Relaxed structures: P213 PtAl(110) on F-43m BAs(110)

1 cell of PtAl(110) on 2 of BAs(110), with [001] along [001]; the film is strained by −1.8% and −1.8% in the plane and +1.9% along its normal. The learned potential PET-MAD placed the film on the substrate, for up to three pairs of terminations. DFT then relaxed up to 6 Å on each side of the interface, with the rest of the substrate held and the rest of the film rigid, and the same atoms of each slab alone.

The interface (16 Al, 28 As, 28 B and 16 Pt atoms), relaxed in r2SCAN+rVV10:
88
Lattice="0 4.7805 0 -6.7606 0 0 0 0 50.4" pbc="T T F"
As -3.384 1.116 6.847
As -0.004 1.116 6.847
B -5.073 2.119 7.373
B -1.693 2.119 7.373
As -5.071 3.611 8.688
As -1.69 3.611 8.688
B -3.381 4.776 8.673
B -0.001 4.776 8.673
As -6.758 1.188 10.374
As -3.378 1.188 10.374
B -5.068 2.383 10.391
B -1.688 2.383 10.391
B -3.38 0 12.066
B 0 0 12.066
As -5.07 3.585 12.066
As -1.69 3.585 12.066
As -3.38 1.195 13.756
As 0 1.195 13.756
B -5.07 2.39 13.756
B -1.69 2.39 13.756
B -3.38 0 15.447
B 0 0 15.447
As -5.07 3.585 15.447
As -1.69 3.585 15.447
As -3.38 1.195 17.137
As 0 1.195 17.137
B -5.07 2.39 17.137
B -1.69 2.39 17.137
B -3.38 0 18.827
B 0 0 18.827
As -5.07 3.585 18.827
As -1.69 3.585 18.827
As -3.38 1.195 20.517
As 0 1.195 20.517
B -5.07 2.39 20.517
B -1.69 2.39 20.517
B -3.38 0 22.207
B 0 0 22.207
As -5.07 3.585 22.207
As -1.69 3.585 22.207
As -3.38 1.195 23.897
As 0 1.195 23.897
B -5.07 2.39 23.897
B -1.69 2.39 23.897
As -1.681 3.598 25.545
B -6.747 0.008 25.608
As -5.073 3.583 25.605
B -3.389 4.769 25.576
B -1.687 2.361 27.157
As -6.75 1.208 27.329
As -3.374 1.203 27.252
B -5.047 2.399 27.323
As -1.758 3.566 28.763
B -3.295 0.112 29.011
As -4.992 3.674 29.02
B -0.006 4.728 29.02
Pt -2.792 1.467 30.6
Al -0.673 2.791 30.755
Pt -6.753 0.454 31.159
Pt -5.067 2.833 31.417
Al -4.427 0.439 32.136
Pt -2.375 3.729 32.351
Al -1.707 1.337 32.941
Al -6.748 3.753 33.321
Pt -6.096 1.363 33.94
Al -4.026 2.835 33.976
Pt -3.392 0.441 34.654
Pt -1.68 2.84 35.127
Al -1.046 0.466 35.747
Pt -5.717 3.745 35.71
Al -5.066 1.367 36.402
Al -3.389 3.751 36.827
Pt -2.727 1.356 37.501
Al -0.631 2.848 37.482
Pt -6.753 0.444 38.159
Pt -5.048 2.829 38.564
Al -4.418 0.439 39.242
Pt -2.32 3.755 39.227
Al -1.677 1.377 39.928
Al -0.003 3.726 40.315
Al -3.968 2.817 40.944
Pt -6.092 1.356 40.959
Pt -3.344 0.42 41.692
Pt -1.633 2.729 42.234
Al -1.044 0.381 42.714
Pt -5.754 3.737 42.798
Al -5.125 1.323 43.313
Al -3.465 3.435 43.621

The strained slab of P213 PtAl(110) alone (16 Al and 16 Pt atoms), relaxed in r2SCAN+rVV10:
32
Lattice="0 4.7805 0 -6.7606 0 0 0 0 26.88" pbc="T T F"
Al -0.57 2.855 6.888
Pt -2.628 1.478 7.085
Pt -0.032 0.423 7.532
Pt -5.041 2.808 7.892
Al -4.464 0.426 8.454
Pt -2.355 3.755 8.597
Al -1.653 1.321 9.294
Al -6.728 3.74 9.638
Al -4.014 2.838 10.281
Pt -6.094 1.343 10.377
Pt -3.385 0.439 10.964
Pt -1.678 2.836 11.42
Al -1.048 0.45 12.1
Pt -5.698 3.75 12.064
Al -5.046 1.369 12.734
Al -3.368 3.753 13.159
Pt -2.707 1.357 13.834
Al -0.611 2.849 13.815
Pt -6.732 0.445 14.492
Pt -5.027 2.83 14.896
Al -4.398 0.44 15.574
Pt -2.299 3.756 15.559
Al -1.657 1.378 16.26
Al -6.743 3.728 16.647
Pt -6.071 1.358 17.291
Al -3.948 2.819 17.276
Pt -3.323 0.421 18.024
Pt -1.613 2.73 18.566
Al -1.024 0.383 19.046
Pt -5.734 3.739 19.13
Al -5.105 1.325 19.645
Al -3.444 3.436 19.953

The interface (16 Al, 28 As, 28 B and 16 Pt atoms), relaxed in r2SCAN+rVV10:
88
Lattice="0 4.7805 0 -6.7606 0 0 0 0 50.4" pbc="T T F"
As -3.384 1.116 6.783
As -0.004 1.116 6.783
B -5.073 2.119 7.31
B -1.693 2.119 7.31
As -5.071 3.611 8.624
As -1.69 3.611 8.624
B -3.381 4.776 8.609
B -0.001 4.776 8.609
As -6.758 1.188 10.31
As -3.378 1.188 10.31
B -5.068 2.383 10.327
B -1.688 2.383 10.327
B -3.38 0 12.002
B 0 0 12.002
As -5.07 3.585 12.002
As -1.69 3.585 12.002
As -3.38 1.195 13.693
As 0 1.195 13.693
B -5.07 2.39 13.693
B -1.69 2.39 13.693
B -3.38 0 15.383
B 0 0 15.383
As -5.07 3.585 15.383
As -1.69 3.585 15.383
As -3.38 1.195 17.073
As 0 1.195 17.073
B -5.07 2.39 17.073
B -1.69 2.39 17.073
B -3.38 0 18.763
B 0 0 18.763
As -5.07 3.585 18.763
As -1.69 3.585 18.763
As -3.38 1.195 20.453
As 0 1.195 20.453
B -5.07 2.39 20.453
B -1.69 2.39 20.453
B -3.38 0 22.143
B 0 0 22.143
As -5.07 3.585 22.143
As -1.69 3.585 22.143
As -3.38 1.195 23.834
As 0 1.195 23.834
B -5.07 2.39 23.834
B -1.69 2.39 23.834
B -6.753 0.01 25.543
As -5.078 3.585 25.519
As -1.676 3.59 25.512
B -3.384 4.767 25.509
As -3.386 1.21 27.166
B -5.068 2.406 27.211
B -1.692 2.355 27.157
As -6.745 1.179 27.277
As -1.715 3.55 28.825
B -3.355 0.139 28.898
As -4.99 3.562 28.93
B -0.005 4.739 29.035
Pt -3.26 1.813 30.419
Pt -0.351 0.871 30.948
Al -2.625 4.309 31.089
Al -6.338 3.311 31.409
Al -4.887 0.9 32.021
Al -2.092 1.862 32.687
Pt -4.194 3.335 32.743
Pt -1.455 4.261 33.397
Pt -6.553 1.901 33.758
Pt -3.823 0.973 34.467
Al -5.899 4.266 34.453
Al -3.143 3.363 35.133
Al -1.47 0.977 35.52
Al -5.474 1.871 36.19
Pt -0.809 3.363 36.208
Pt -4.835 4.275 36.867
Pt -3.139 1.891 37.296
Pt -0.415 0.965 37.939
Al -2.5 4.275 37.971
Al -6.524 3.359 38.623
Al -4.824 0.958 39.026
Al -2.096 1.89 39.707
Pt -4.18 3.363 39.738
Pt -1.475 4.293 40.353
Pt -6.511 1.844 40.726
Al -5.898 4.242 41.414
Pt -3.774 0.993 41.486
Al -3.086 3.333 42.244
Al -1.503 0.999 42.618
Pt -0.767 3.371 43.132
Al -5.513 1.806 43.199
Pt -4.91 4.194 43.658

The strained slab of P213 PtAl(110) alone (16 Al and 16 Pt atoms), relaxed in r2SCAN+rVV10:
32
Lattice="0 4.7805 0 -6.7606 0 0 0 0 26.88" pbc="T T F"
Pt -3.053 1.804 6.866
Al -2.41 4.202 7.311
Pt -0.411 0.95 7.431
Al -6.452 3.358 7.85
Al -4.86 0.947 8.284
Pt -4.17 3.399 8.996
Al -2.045 1.845 9.106
Pt -1.422 4.218 9.797
Pt -6.466 1.897 10.172
Pt -3.776 0.973 10.76
Al -5.851 4.262 10.821
Al -3.138 3.352 11.479
Al -1.441 0.974 11.897
Al -5.449 1.863 12.552
Pt -0.785 3.355 12.571
Pt -4.81 4.267 13.229
Pt -3.114 1.883 13.659
Pt -0.391 0.957 14.302
Al -2.476 4.267 14.334
Al -6.499 3.351 14.985
Al -4.8 0.95 15.389
Al -2.072 1.882 16.07
Pt -4.156 3.355 16.101
Pt -1.451 4.284 16.715
Pt -6.487 1.836 17.089
Pt -3.75 0.985 17.849
Al -5.874 4.234 17.777
Al -3.062 3.324 18.606
Al -1.478 0.991 18.98
Pt -0.743 3.363 19.494
Al -5.489 1.798 19.561
Pt -4.886 4.186 20.02

The interface (16 Al, 28 As, 28 B and 16 Pt atoms), relaxed in r2SCAN+rVV10:
88
Lattice="0 4.7805 0 -6.7606 0 0 0 0 50.4" pbc="T T F"
As -3.384 1.116 6.729
As -0.004 1.116 6.729
B -5.073 2.119 7.256
B -1.693 2.119 7.256
As -5.071 3.611 8.57
As -1.69 3.611 8.57
B -3.381 4.776 8.555
B -0.001 4.776 8.555
As -6.758 1.188 10.257
As -3.378 1.188 10.257
B -5.068 2.383 10.273
B -1.688 2.383 10.273
B -3.38 0 11.949
B 0 0 11.949
As -5.07 3.585 11.949
As -1.69 3.585 11.949
As -3.38 1.195 13.639
As 0 1.195 13.639
B -5.07 2.39 13.639
B -1.69 2.39 13.639
B -3.38 0 15.329
B 0 0 15.329
As -5.07 3.585 15.329
As -1.69 3.585 15.329
As -3.38 1.195 17.019
As 0 1.195 17.019
B -5.07 2.39 17.019
B -1.69 2.39 17.019
B -3.38 0 18.709
B 0 0 18.709
As -5.07 3.585 18.709
As -1.69 3.585 18.709
As -3.38 1.195 20.399
As 0 1.195 20.399
B -5.07 2.39 20.399
B -1.69 2.39 20.399
B -3.38 0 22.09
B 0 0 22.09
As -5.07 3.585 22.09
As -1.69 3.585 22.09
As -3.38 1.195 23.78
As 0 1.195 23.78
B -5.07 2.39 23.78
B -1.69 2.39 23.78
B -0.011 0.003 25.454
As -5.077 3.595 25.462
As -1.692 3.589 25.497
B -3.378 4.773 25.454
As -3.376 1.195 27.134
B -5.065 2.337 27.094
As -0.015 1.199 27.151
B -1.706 2.38 27.203
B -6.75 4.676 28.678
B -3.381 0.049 28.796
As -5.02 3.548 28.763
As -1.718 3.637 28.948
Al -5.892 0.449 30.493
Al -3.005 1.036 30.768
Pt -5.002 2.631 31.068
Pt -2.244 3.447 31.542
Pt -0.754 1.162 32.127
Pt -4.675 0.246 32.723
Al -0.019 3.527 32.714
Al -3.985 2.641 33.384
Al -2.363 0.187 33.776
Al -6.346 1.138 34.475
Pt -1.687 2.62 34.493
Pt -5.715 3.54 35.131
Pt -4.019 1.149 35.555
Pt -1.291 0.224 36.203
Al -3.375 3.534 36.236
Al -0.643 2.61 36.884
Al -5.727 0.226 37.308
Al -2.969 1.129 37.964
Pt -5.065 2.622 37.983
Pt -2.341 3.535 38.621
Pt -0.625 1.147 39.05
Pt -4.68 0.215 39.693
Al -6.747 3.539 39.742
Al -4.053 2.608 40.406
Al -2.345 0.235 40.776
Pt -1.66 2.611 41.358
Al -6.284 1.116 41.559
Pt -5.692 3.539 42.25
Pt -3.951 1.196 42.539
Pt -1.322 0.147 43.15
Al -3.401 3.555 43.172
Al -0.688 2.529 43.698

The strained slab of P213 PtAl(110) alone (16 Al and 16 Pt atoms), relaxed in r2SCAN+rVV10:
32
Lattice="0 4.7805 0 -6.7606 0 0 0 0 26.88" pbc="T T F"
Al -5.709 0.164 6.808
Al -2.987 1.19 7.343
Pt -5.083 2.574 7.388
Pt -2.445 3.611 8.002
Pt -0.698 1.194 8.302
Al -0.113 3.546 8.972
Pt -4.736 0.254 9.171
Al -4.047 2.649 9.735
Al -2.348 0.245 10.129
Al -6.403 1.173 10.797
Pt -1.718 2.635 10.833
Pt -5.76 3.566 11.461
Pt -4.054 1.17 11.918
Pt -1.326 0.246 12.545
Al -3.41 3.556 12.577
Al -0.678 2.632 13.225
Al -5.762 0.248 13.65
Al -3.004 1.152 14.305
Pt -5.1 2.644 14.324
Pt -2.376 3.557 14.962
Pt -0.659 1.169 15.391
Pt -4.715 0.237 16.035
Al -0.022 3.561 16.083
Al -4.088 2.63 16.748
Al -2.38 0.257 17.118
Pt -1.695 2.633 17.7
Al -6.319 1.138 17.901
Pt -5.727 3.561 18.591
Pt -3.986 1.218 18.88
Pt -1.357 0.169 19.491
Al -3.436 3.577 19.513
Al -0.723 2.551 20.039
